Relaxed structures from a DFT study of P on N's site at the threading mixed (a+c) dislocation in GaN (P63mc)

They can include metastable forms and reference structures, such as a clean host or a free molecule. Learned potentials proposed many of the starting structures, and made any amorphous part.

The defect in the dipole's cell (Ga336N335P, charge -2), relaxed in r2SCAN:
672
Lattice="19.2073 -19.3712 2.4399 18.9034 19.3712 -3.2153 0 0 10.3674" pbc="T T T"
N 16.995 11.992 -1.803
N 23.354 11.994 -1.758
N 21.724 9.216 -1.749
N 20.196 11.984 -1.705
Ga 13.702 10.134 -1.597
N 18.807 14.772 -1.553
N 21.962 14.76 -1.579
Ga 28.048 7.453 -1.489
N 15.664 14.841 -1.545
Ga 26.458 10.165 -1.349
N 20.668 17.538 -1.349
N 17.513 17.583 -1.281
Ga 24.92 7.425 -1.185
Ga 16.908 10.106 -1.249
Ga 23.31 10.157 -1.151
Ga 15.403 12.939 -1.209
Ga 24.953 12.915 -1.155
Ga 26.63 4.718 -1.119
Ga 18.553 7.344 -1.124
Ga 21.765 7.387 -1.067
Ga 20.126 10.128 -1.113
Ga 18.608 12.895 -1.052
Ga 17.108 4.546 -1.013
Ga 21.796 12.904 -1.04
Ga 20.352 4.611 -0.903
Ga 23.521 4.65 -0.935
Ga 20.417 15.673 -0.854
Ga 28.604 2.088 -0.797
Ga 17.274 15.702 -0.815
Ga 25.456 1.922 -0.718
Ga 19.146 1.82 -0.618
Ga 22.303 1.866 -0.648
Ga 19.137 18.463 -0.605
Ga 30.344 -0.515 -0.479
Ga 35.384 1.014 -0.507
Ga 32.22 1.278 -0.531
Ga 27.321 -0.776 -0.419
N 7.055 4.639 -0.302
N 32.577 4.789 -0.337
N 10.303 4.582 -0.166
Ga 29.359 -3.397 -0.077
Ga 12.857 0.561 -0.136
Ga 34.178 3.799 -0.056
N 8.839 7.388 -0.122
Ga 9.885 0.847 0.017
Ga 6.742 0.914 0.049
N 10.509 10.183 -0.006
Ga 3.587 0.923 0.094
N 12.099 7.338 0.156
Ga 16.78 -3.794 0.313
Ga 5.439 3.696 0.266
Ga 8.637 3.669 0.305
N 13.606 4.457 0.286
N 29.563 4.804 0.288
Ga 7.2 6.465 0.417
N 13.742 10.15 0.38
Ga 11.89 3.596 0.494
N 27.987 7.475 0.45
Ga 31.39 -6.356 0.607
Ga 10.419 6.415 0.582
N 15.343 7.271 0.568
N 26.412 10.186 0.595
N 12.21 -4.765 0.74
Ga 31.194 4.083 0.747
N 16.932 10.125 0.719
Ga 15.392 -6.577 0.841
N 26.608 4.693 0.822
N 18.578 7.332 0.84
N 24.901 7.421 0.761
Ga 12.074 9.2 0.801
N 20.128 10.138 0.845
N 23.288 10.169 0.799
N 24.904 12.948 0.794
N 15.409 12.977 0.758
N 10.649 -7.433 0.902
Ga 29.611 6.609 0.905
N 21.771 7.379 0.887
N 18.594 12.923 0.909
N 21.765 12.931 0.914
N 17.18 4.496 0.955
N 23.539 4.628 1.015
Ga 13.658 6.285 0.954
Ga 13.745 11.999 1.04
Ga 13.844 -9.263 1.089
N 20.392 4.583 1.056
Ga 28.024 9.278 1.081
N 17.178 15.736 1.139
N 20.355 15.711 1.102
Ga 13.848 -4.018 1.19
N 25.497 1.882 1.239
N 28.66 2.009 1.156
Ga 15.288 9.148 1.18
N 7.56 -7.387 1.259
Ga 12.282 -6.571 1.35
N 9.235 -4.667 1.283
N 33.614 -1.552 1.257
N 19.182 1.773 1.341
N 22.339 1.835 1.309
Ga 26.509 6.534 1.328
N 19.072 18.502 1.348
N 30.339 -0.534 1.446
N 32.261 1.339 1.409
N 16.038 1.601 1.377
Ga 28.205 3.836 1.417
Ga 16.958 6.387 1.413
Ga 18.518 9.194 1.431
Ga 24.886 9.25 1.363
Ga 16.954 11.971 1.421
Ga 10.697 -9.233 1.519
N 6.179 -4.61 1.525
N 27.354 -0.835 1.527
N 35.404 1.065 1.45
Ga 23.377 6.481 1.532
Ga 21.725 9.224 1.482
Ga 20.174 11.973 1.523
Ga 23.353 11.991 1.476
Ga 33.376 -3.434 1.558
N 11.198 -1.984 1.563
N 21.07 -0.967 1.634
N 24.223 -0.919 1.57
Ga 20.196 6.449 1.563
Ga 15.504 14.8 1.629
N 8.063 -1.854 1.696
N 14.75 -1.386 1.7
N 17.902 -1.073 1.718
Ga 15.69 3.473 1.657
Ga 25.145 3.737 1.677
Ga 18.75 14.741 1.68
Ga 21.932 14.745 1.653
Ga 9.173 -6.501 1.799
N 26.163 -3.669 1.839
N 4.915 -1.834 1.798
N 12.84 0.571 1.794
Ga 18.842 3.648 1.759
Ga 22.012 3.698 1.767
Ga 10.841 -3.82 1.86
N 22.99 -3.71 1.878
N 29.39 -3.547 1.864
Ga 35.239 -0.795 1.947
N 34.148 3.875 1.877
Ga 17.475 17.543 1.945
Ga 20.634 17.516 1.879
N 19.852 -3.755 1.993
Ga 32.142 -0.574 2.018
N 3.605 0.942 2.048
N 6.758 0.936 2.002
N 9.893 0.877 1.967
Ga 23.968 0.952 2.01
Ga 27.153 1.039 1.952
Ga 30.367 1.465 2.047
N 23.063 -14.723 2.132
N 21.605 -6.49 2.149
N 24.793 -6.465 2.084
Ga 17.685 0.813 2.118
Ga 20.809 0.909 2.065
N 19.907 -14.712 2.228
N 24.812 -11.971 2.221
N 23.254 -9.228 2.22
N 26.467 -9.207 2.243
N 28.036 -6.425 2.168
N 16.758 -3.886 2.249
Ga 7.783 -3.708 2.155
Ga 29.03 -1.681 2.224
Ga 33.868 2.026 2.214
N 5.454 3.712 2.222
N 21.623 -11.978 2.268
N 20.083 -9.247 2.349
Ga 4.66 -3.691 2.297
Ga 22.697 -1.84 2.331
Ga 25.857 -1.791 2.276
Ga 14.661 0.575 2.26
N 8.661 3.693 2.265
N 16.792 -14.649 2.435
N 18.462 -6.54 2.362
Ga 19.546 -1.889 2.421
Ga 12.868 -1.379 2.4
Ga 9.709 -0.999 2.386
N 11.924 3.591 2.449
N 7.205 6.469 2.376
N 18.473 -11.965 2.451
Ga 16.384 -2.037 2.532
Ga 3.378 -0.92 2.544
Ga 6.537 -0.929 2.472
N 10.449 6.427 2.549
Ga 19.638 -18.439 2.609
N 16.932 -9.255 2.628
N 31.38 -6.352 2.591
Ga 21.463 -4.625 2.646
Ga 24.617 -4.589 2.568
Ga 27.849 -4.514 2.553
N 31.071 3.768 2.563
Ga 11.562 1.71 2.685
Ga 8.39 1.819 2.714
Ga 5.223 1.85 2.73
Ga 21.482 -15.677 2.758
Ga 23.219 -12.905 2.845
N 15.336 -11.931 2.779
Ga 23.221 -7.374 2.789
Ga 26.423 -7.334 2.796
N 15.334 -6.562 2.778
Ga 18.372 -4.684 2.846
Ga 2.067 1.853 2.788
N 29.548 6.545 2.843
N 12.106 9.19 2.775
Ga 18.352 -15.657 2.897
Ga 21.689 -10.15 2.921
Ga 24.863 -10.128 2.863
Ga 20.077 -7.409 2.932
Ga 7.085 4.605 2.923
Ga 32.675 4.693 2.912
N 13.738 6.315 2.929
Ga 20.064 -12.91 2.96
Ga 28.071 -10.125 2.957
N 13.785 -9.237 3.029
Ga 29.658 -7.302 2.99
N 13.723 -3.783 3.017
N 27.974 9.247 3.021
N 13.726 12.039 3.001
Ga 18.548 -10.157 3.125
Ga 10.343 4.531 3.053
Ga 8.827 7.349 3.1
Ga 16.941 -12.876 3.211
N 12.207 -11.89 3.224
Ga 16.962 -7.437 3.238
N 15.32 9.169 3.153
Ga 10.431 10.107 3.226
N 12.213 -6.525 3.289
Ga 15.31 -4.722 3.333
N 26.456 6.489 3.272
N 24.859 9.234 3.31
Ga 31.465 -4.575 3.392
N 28.11 3.74 3.356
N 16.992 6.374 3.38
Ga 12.079 7.29 3.37
N 18.531 9.203 3.393
N 21.719 9.219 3.436
N 16.955 12.016 3.389
N 23.348 11.996 3.426
Ga 15.412 -10.137 3.466
N 10.639 -9.203 3.46
N 33.159 -3.552 3.479
Ga 29.702 4.751 3.533
N 20.19 6.43 3.52
N 23.347 6.451 3.482
N 20.181 11.99 3.481
Ga 13.832 -12.795 3.626
N 15.576 3.503 3.58
N 25.082 3.685 3.623
Ga 13.745 4.426 3.564
Ga 13.678 10.142 3.598
N 18.767 14.776 3.637
N 21.947 14.762 3.606
N 15.505 14.909 3.62
Ga 13.838 -7.44 3.685
N 9.109 -6.461 3.742
N 18.796 3.616 3.715
N 21.964 3.656 3.72
Ga 28.046 7.453 3.695
N 10.738 -3.737 3.794
Ga 15.296 7.28 3.78
Ga 26.456 10.165 3.834
N 20.66 17.539 3.834
Ga 12.267 -10.102 3.891
N 35.136 -0.816 3.892
N 27.088 0.984 3.91
Ga 16.892 10.121 3.935
N 17.503 17.583 3.898
Ga 12.355 -4.722 3.987
N 32.123 -0.612 3.955
N 20.756 0.859 4.018
N 23.906 0.902 3.965
N 30.304 1.32 3.983
Ga 24.919 7.425 3.999
Ga 23.306 10.158 4.033
Ga 24.949 12.915 4.029
Ga 15.344 12.987 3.957
Ga 10.714 -7.412 4.147
N 7.709 -3.659 4.1
N 17.628 0.78 4.065
Ga 26.629 4.715 4.065
Ga 18.548 7.35 4.059
Ga 21.762 7.389 4.117
Ga 20.12 10.132 4.071
Ga 18.587 12.9 4.136
Ga 21.788 12.905 4.144
N 4.598 -3.65 4.247
N 25.789 -1.842 4.233
N 28.939 -1.746 4.182
N 14.626 0.551 4.191
N 33.853 2.085 4.161
Ga 17.106 4.549 4.17
Ga 23.52 4.649 4.248
N 22.636 -1.891 4.285
N 12.817 -1.312 4.334
N 9.644 -0.951 4.344
Ga 20.35 4.613 4.28
Ga 17.201 15.706 4.334
Ga 20.396 15.675 4.327
N 19.49 -1.944 4.375
N 6.471 -0.884 4.426
Ga 28.605 2.076 4.389
Ga 7.585 -7.385 4.5
Ga 9.265 -4.687 4.528
N 24.53 -4.638 4.523
N 27.669 -4.599 4.51
N 16.38 -2.116 4.481
Ga 33.496 -1.766 4.477
N 3.316 -0.879 4.497
Ga 22.3 1.867 4.536
Ga 25.456 1.917 4.464
N 19.655 -18.413 4.564
N 21.389 -4.673 4.596
Ga 15.993 1.727 4.597
N 11.492 1.784 4.643
Ga 19.143 1.821 4.566
Ga 19.128 18.46 4.579
N 21.492 -15.66 4.711
N 23.178 -7.401 4.742
Ga 30.317 -0.558 4.702
Ga 35.359 0.985 4.674
Ga 32.214 1.24 4.653
N 2.009 1.892 4.74
N 5.17 1.89 4.684
N 8.339 1.865 4.67
N 18.352 -15.627 4.845
N 23.216 -12.897 4.799
N 24.848 -10.137 4.819
N 26.385 -7.373 4.757
N 18.285 -4.747 4.789
Ga 6.17 -4.623 4.762
Ga 11.152 -2.062 4.798
Ga 24.187 -0.884 4.799
Ga 27.313 -0.802 4.752
N 32.58 4.79 4.846
N 20.048 -12.899 4.909
N 21.662 -10.156 4.871
N 28.056 -10.165 4.921
N 20.019 -7.436 4.878
N 29.588 -7.444 4.943
Ga 8.036 -1.881 4.924
Ga 14.726 -1.28 4.94
Ga 17.873 -0.994 4.941
Ga 21.038 -0.924 4.862
N 7.054 4.638 4.883
Ga 4.887 -1.853 5.027
Ga 12.856 0.562 5.048
N 10.303 4.585 5.019
N 18.505 -10.163 5.069
N 30.703 -4.72 5.068
Ga 22.944 -3.677 5.109
Ga 26.078 -3.641 5.068
Ga 29.149 -3.539 5.064
Ga 34.174 3.786 5.124
N 8.835 7.389 5.066
N 16.907 -12.858 5.152
N 16.885 -7.473 5.18
Ga 19.828 -3.709 5.229
Ga 9.885 0.847 5.201
Ga 6.74 0.914 5.233
N 10.485 10.192 5.199
Ga 18.132 -17.479 5.335
Ga 24.761 -6.441 5.309
N 15.187 -4.813 5.272
Ga 3.583 0.922 5.278
N 12.099 7.349 5.341
Ga 23.104 -14.751 5.363
Ga 24.826 -11.984 5.448
N 15.352 -10.159 5.407
Ga 21.598 -6.464 5.382
Ga 27.968 -6.404 5.375
Ga 19.962 -14.745 5.465
Ga 21.655 -11.988 5.502
Ga 23.258 -9.22 5.451
Ga 26.447 -9.21 5.465
Ga 16.774 -3.794 5.497
Ga 5.438 3.696 5.451
Ga 8.636 3.67 5.489
N 13.604 4.464 5.47
N 29.561 4.807 5.47
N 13.763 -12.838 5.565
Ga 20.108 -9.237 5.587
N 13.76 -7.479 5.624
Ga 18.479 -6.507 5.603
Ga 7.198 6.466 5.604
N 27.986 7.476 5.634
N 13.721 10.209 5.567
Ga 16.864 -14.697 5.678
Ga 18.524 -11.981 5.691
Ga 31.149 -6.574 5.711
Ga 11.889 3.599 5.679
N 12.202 -10.134 5.829
Ga 10.42 6.42 5.766
N 15.334 7.289 5.751
N 26.412 10.186 5.778
Ga 16.978 -9.262 5.87
N 12.207 -4.765 5.924
Ga 31.195 4.091 5.924
N 24.9 7.422 5.944
N 16.924 10.136 5.9
N 15.389 13.023 5.933
Ga 15.4 -11.966 6.022
Ga 15.389 -6.578 6.025
N 26.606 4.695 6.005
N 18.574 7.337 6.022
Ga 12.07 9.219 5.982
N 20.124 10.141 6.028
N 23.287 10.17 5.983
N 24.903 12.947 5.977
N 10.647 -7.433 6.086
N 17.176 4.501 6.138
Ga 13.656 6.293 6.139
Ga 29.61 6.612 6.089
N 21.769 7.38 6.07
N 18.585 12.928 6.095
N 21.763 12.931 6.097
N 20.389 4.586 6.239
N 23.537 4.629 6.198
Ga 13.665 12.108 6.196
Ga 13.842 -9.263 6.273
N 28.661 2.013 6.34
Ga 28.023 9.278 6.264
N 20.364 15.714 6.282
N 17.199 15.757 6.298
N 7.557 -7.386 6.443
Ga 13.845 -4.019 6.375
N 25.492 1.887 6.421
Ga 15.273 9.175 6.36
Ga 12.274 -11.927 6.468
Ga 12.28 -6.572 6.534
N 9.232 -4.666 6.467
N 33.569 -1.662 6.456
N 19.18 1.774 6.525
N 22.336 1.836 6.492
Ga 26.508 6.536 6.512
Ga 24.885 9.251 6.547
N 19.087 18.507 6.532
N 30.328 -0.535 6.626
N 35.389 1.052 6.626
N 32.263 1.328 6.589
N 16.037 1.602 6.561
Ga 28.205 3.841 6.598
Ga 16.954 6.395 6.596
Ga 18.512 9.199 6.613
Ga 16.934 11.978 6.595
Ga 10.695 -9.233 6.703
N 6.173 -4.609 6.709
N 11.197 -1.984 6.747
N 27.331 -0.82 6.699
Ga 20.194 6.451 6.746
Ga 23.376 6.482 6.715
Ga 21.722 9.226 6.666
Ga 20.169 11.975 6.706
Ga 23.352 11.991 6.66
N 21.066 -0.966 6.818
N 24.214 -0.916 6.753
Ga 15.69 3.475 6.842
Ga 21.936 14.745 6.835
N 8.061 -1.853 6.879
N 14.749 -1.386 6.884
N 17.899 -1.073 6.902
Ga 18.84 3.65 6.942
Ga 25.143 3.74 6.86
Ga 18.763 14.749 6.853
Ga 15.608 14.793 6.873
Ga 9.171 -6.501 6.983
Ga 30.992 -4.301 7.032
Ga 10.838 -3.819 7.044
N 26.132 -3.663 7.031
N 29.21 -3.48 7.015
Ga 33.19 -3.484 7.02
N 4.911 -1.833 6.981
N 12.839 0.573 6.979
Ga 22.01 3.7 6.95
N 22.977 -3.708 7.064
Ga 35.209 -0.818 7.095
Ga 27.145 1.052 7.131
N 34.148 3.871 7.058
Ga 20.643 17.518 7.063
Ga 17.492 17.555 7.127
N 19.846 -3.755 7.178
Ga 32.134 -0.584 7.188
N 3.603 0.943 7.232
N 6.757 0.937 7.186
N 9.892 0.878 7.151
Ga 20.807 0.91 7.249
Ga 23.964 0.955 7.194
Ga 30.375 1.479 7.23
N 18.066 -17.449 7.285
N 23.06 -14.724 7.317
N 21.6 -6.491 7.333
N 24.779 -6.463 7.268
N 28.006 -6.402 7.346
Ga 7.779 -3.707 7.338
Ga 17.684 0.813 7.302
N 19.902 -14.716 7.413
N 24.811 -11.972 7.406
N 23.25 -9.23 7.405
N 26.461 -9.207 7.427
N 16.755 -3.886 7.434
Ga 28.987 -1.617 7.416
Ga 14.66 0.576 7.443
Ga 33.867 2.021 7.398
N 5.457 3.718 7.407
N 8.662 3.698 7.449
N 21.621 -11.98 7.452
N 20.081 -9.249 7.533
N 18.46 -6.54 7.546
Ga 4.652 -3.691 7.48
Ga 22.692 -1.838 7.516
Ga 25.845 -1.784 7.462
N 16.788 -14.655 7.619
N 18.471 -11.968 7.635
Ga 19.543 -1.888 7.605
Ga 12.867 -1.377 7.584
Ga 9.707 -0.997 7.569
N 11.923 3.594 7.634
N 7.218 6.487 7.563
N 31.234 -6.313 7.653
Ga 16.383 -2.037 7.716
Ga 3.374 -0.92 7.726
Ga 6.534 -0.928 7.655
N 31.074 3.769 7.738
N 10.454 6.436 7.732
Ga 19.63 -18.444 7.794
N 16.931 -9.256 7.812
Ga 21.456 -4.626 7.832
Ga 24.599 -4.589 7.756
Ga 27.786 -4.513 7.783
Ga 21.479 -15.68 7.943
Ga 11.561 1.712 7.869
Ga 8.389 1.822 7.898
Ga 5.223 1.853 7.913
Ga 23.217 -12.906 8.03
N 15.337 -11.932 7.963
Ga 24.86 -10.128 8.047
Ga 23.216 -7.375 7.973
Ga 26.414 -7.333 7.976
N 15.333 -6.563 7.962
Ga 18.369 -4.684 8.03
Ga 2.065 1.854 7.971
N 29.551 6.545 8.027
N 12.126 9.202 7.954
Ga 18.346 -15.667 8.081
Ga 20.062 -12.914 8.145
Ga 21.687 -10.153 8.105
Ga 20.074 -7.41 8.116
Ga 7.09 4.616 8.107
Ga 32.678 4.691 8.095
N 13.739 6.316 8.114
Ga 28.063 -10.122 8.151
N 13.785 -9.238 8.213
Ga 29.652 -7.267 8.195
N 13.723 -3.784 8.202
Ga 10.343 4.538 8.237
N 27.976 9.247 8.205
N 13.808 12.016 8.196
Ga 18.546 -10.16 8.309
Ga 8.845 7.38 8.283
N 15.339 9.157 8.332
Ga 16.939 -12.88 8.395
N 12.208 -11.89 8.408
Ga 16.96 -7.438 8.422
Ga 10.494 10.189 8.4
N 12.213 -6.526 8.473
Ga 15.309 -4.722 8.517
N 28.111 3.748 8.537
N 26.457 6.491 8.455
N 24.861 9.234 8.493
Ga 15.412 -10.138 8.65
N 10.639 -9.204 8.643
N 16.997 6.369 8.563
Ga 12.081 7.3 8.552
N 18.543 9.194 8.575
Ga 13.745 4.426 8.746
Ga 29.706 4.751 8.717
N 20.194 6.427 8.704
N 23.349 6.451 8.665
Ga 13.835 -12.794 8.81
N 15.578 3.502 8.765
N 25.082 3.688 8.806
Ga 13.838 -7.44 8.868
N 9.109 -6.462 8.926
N 18.798 3.614 8.898
N 21.966 3.655 8.903
N 10.739 -3.737 8.978
N 35.19 -0.766 9.046
Ga 15.302 7.275 8.961
Ga 12.267 -10.102 9.074
N 33.232 -3.475 9.098
N 32.142 -0.562 9.12
N 23.91 0.902 9.149
N 27.088 0.999 9.09
Ga 12.355 -4.723 9.171
N 17.63 0.779 9.249
N 20.759 0.858 9.202
N 30.313 1.356 9.169
Ga 10.713 -7.412 9.331
N 7.71 -3.659 9.283
N 33.868 2.1 9.348
N 4.6 -3.65 9.43
N 25.812 -1.833 9.418
N 28.951 -1.668 9.364
N 14.628 0.55 9.375
N 22.649 -1.891 9.47
N 12.818 -1.312 9.518
N 9.645 -0.951 9.527
N 19.496 -1.944 9.559
N 6.473 -0.883 9.61
N 19.651 -18.415 9.748
Ga 7.585 -7.385 9.684
Ga 9.265 -4.688 9.711
N 24.592 -4.624 9.712
N 27.858 -4.532 9.743
N 16.383 -2.116 9.665
Ga 33.576 -1.603 9.697
N 3.321 -0.878 9.679
N 21.413 -4.67 9.782
Ga 15.994 1.726 9.781
N 11.493 1.783 9.827
N 21.493 -15.658 9.894
N 23.2 -7.391 9.928
N 26.44 -7.338 9.942
Ga 6.171 -4.623 9.946
N 2.015 1.895 9.923
N 5.173 1.89 9.867
N 8.341 1.865 9.853
N 18.35 -15.632 10.028
N 23.222 -12.891 9.983
N 24.867 -10.121 10.005
N 18.295 -4.745 9.974
Ga 11.153 -2.063 9.981
Ga 21.046 -0.926 10.046
Ga 24.199 -0.885 9.984
N 20.051 -12.898 10.093
N 21.67 -10.152 10.055
N 28.097 -10.111 10.115
N 20.029 -7.433 10.062
Ga 8.038 -1.881 10.107
Ga 14.728 -1.281 10.123
Ga 17.877 -0.995 10.125
N 29.748 -7.274 10.182
P 31.846 -4.008 10.178
Ga 4.891 -1.853 10.211
N 16.908 -12.859 10.335
N 18.508 -10.162 10.253
Ga 22.976 -3.677 10.293
Ga 26.158 -3.625 10.257
N 16.89 -7.472 10.364
Ga 19.841 -3.71 10.412
Ga 18.123 -17.487 10.513
Ga 23.106 -14.747 10.547
Ga 24.791 -6.432 10.494
N 15.191 -4.813 10.455
Ga 19.961 -14.746 10.647
Ga 24.834 -11.974 10.632
N 15.354 -10.159 10.59
Ga 23.268 -9.214 10.635
Ga 21.611 -6.462 10.566
Ga 28.038 -6.368 10.576
N 13.765 -12.839 10.749
Ga 21.659 -11.986 10.686
Ga 26.469 -9.186 10.651
Ga 20.113 -9.236 10.77
N 13.762 -7.479 10.807
Ga 18.485 -6.507 10.787
Ga 16.864 -14.699 10.86
Ga 18.526 -11.981 10.875
N 12.205 -10.134 11.013
Ga 16.98 -9.261 11.054
Ga 15.402 -11.966 11.206
Ga 12.276 -11.927 11.652
N 18.081 -17.435 12.465
